Relaxed crystal structures

Hf2N2Te (P-3m1), relaxed in r2SCAN:
{"group": "P-3m1", "cell": {"a": 3.661, "c": 7.041}, "sites": [["Hf", "2d", "1/3", "2/3", 0.1804], ["N", "2d", "1/3", "2/3", 0.8748], ["Te", "1b", 0, 0, 0.5]]}

Hf2SbN2 (C2/m), relaxed in r2SCAN:
{"group": "C2/m", "cell": {"a": 13.803, "b": 3.572, "c": 8.196, "beta": 107.67}, "sites": [["Hf", "4i", 0.1869, 0, 0.3407], ["Hf", "4i", 0.1829, 0, 0.843], ["N", "4i", 0.2745, 0.5, 0.3873], ["N", "4i", 0.2684, 0.5, 0.8847], ["Sb", "4i", 0.0017, 0.5, 0.1939]]}

Hf2N2Po (Immm), relaxed in r2SCAN:
{"group": "Immm", "cell": {"a": 3.736, "b": 4.117, "c": 12.861}, "sites": [["Hf", "4i", 0, 0, 0.1864], ["N", "4j", 0.5, 0, 0.2683], ["Po", "2b", 0, 0.5, 0.5]]}

Hf2N2Po (Immm), relaxed in r2SCANh:
{"group": "Immm", "cell": {"a": 3.736, "b": 4.107, "c": 12.843}, "sites": [["Hf", "4i", 0, 0, 0.1862], ["N", "4j", 0.5, 0, 0.2679], ["Po", "2b", 0, 0.5, 0.5]]}

Hf2N2Te (P42/nmc), relaxed in r2SCAN:
{"group": "P4_2/nmc", "origin": 1, "cell": {"a": 3.914, "c": 12.508}, "sites": [["Hf", "4d", 0, 0.5, 0.1818], ["N", "4c", 0, 0, 0.2619], ["Te", "2a", 0, 0, 0]]}

Hf2N2Te (P42/mmc), relaxed in r2SCAN:
{"group": "P4_2/mmc", "cell": {"a": 3.903, "c": 25.139}, "sites": [["Hf", "4i", 0, 0.5, 0.091], ["Hf", "4i", 0, 0.5, 0.3406], ["N", "4g", 0, 0, 0.1308], ["N", "4h", 0.5, 0.5, 0.1197], ["Te", "2a", 0, 0, 0], ["Te", "2f", 0.5, 0.5, 0.25]]}

Hf2N2Te (Immm), relaxed in r2SCAN:
{"group": "Immm", "cell": {"a": 3.853, "b": 3.95, "c": 62.906}, "sites": [["Hf", "4j", 0.5, 0, 0.4637], ["Hf", "4j", 0.5, 0, 0.0639], ["Hf", "4j", 0.5, 0, 0.3637], ["Hf", "4j", 0.5, 0, 0.1635], ["Hf", "4j", 0.5, 0, 0.2364], ["N", "4i", 0, 0, 0.0519], ["N", "4i", 0, 0, 0.4516], ["N", "4i", 0, 0, 0.3474], ["N", "4i", 0, 0, 0.1472], ["N", "4i", 0, 0, 0.2525], ["Te", "2a", 0, 0, 0], ["Te", "4i", 0, 0, 0.4], ["Te", "4i", 0, 0, 0.1999]]}

Hf2N2Po (P42/nmc), relaxed in r2SCAN:
{"group": "P4_2/nmc", "origin": 1, "cell": {"a": 3.939, "c": 12.767}, "sites": [["Hf", "4d", 0, 0.5, 0.1846], ["N", "4c", 0, 0, 0.2612], ["Po", "2a", 0, 0, 0]]}

Hf2N2Po (I4/mmm), relaxed in r2SCAN:
{"group": "I4/mmm", "cell": {"a": 3.805, "c": 12.28}, "sites": [["Hf", "4e", 0, 0, 0.3258], ["N", "4d", 0, 0.5, 0.25], ["Po", "2a", 0, 0, 0]]}

Hf2N2Po (P-4m2), relaxed in r2SCAN:
{"group": "P-4m2", "cell": {"a": 3.915, "c": 6.503}, "sites": [["Hf", "2g", 0, 0.5, 0.3683], ["N", "1d", 0, 0, 0.5], ["N", "1c", 0.5, 0.5, 0.5], ["Po", "1a", 0, 0, 0]]}

Hf2N2Po (P21/m), relaxed in r2SCAN:
{"group": "P2_1/m", "cell": {"a": 6.614, "b": 4.015, "c": 7.322, "beta": 105.73}, "sites": [["Hf", "2e", 0.1387, 0.25, 0.4086], ["Hf", "2e", 0.1429, 0.25, 0.9101], ["N", "2e", 0.975, 0.25, 0.1162], ["N", "2e", 0.9768, 0.25, 0.622], ["Po", "2e", 0.5304, 0.25, 0.2591]]}
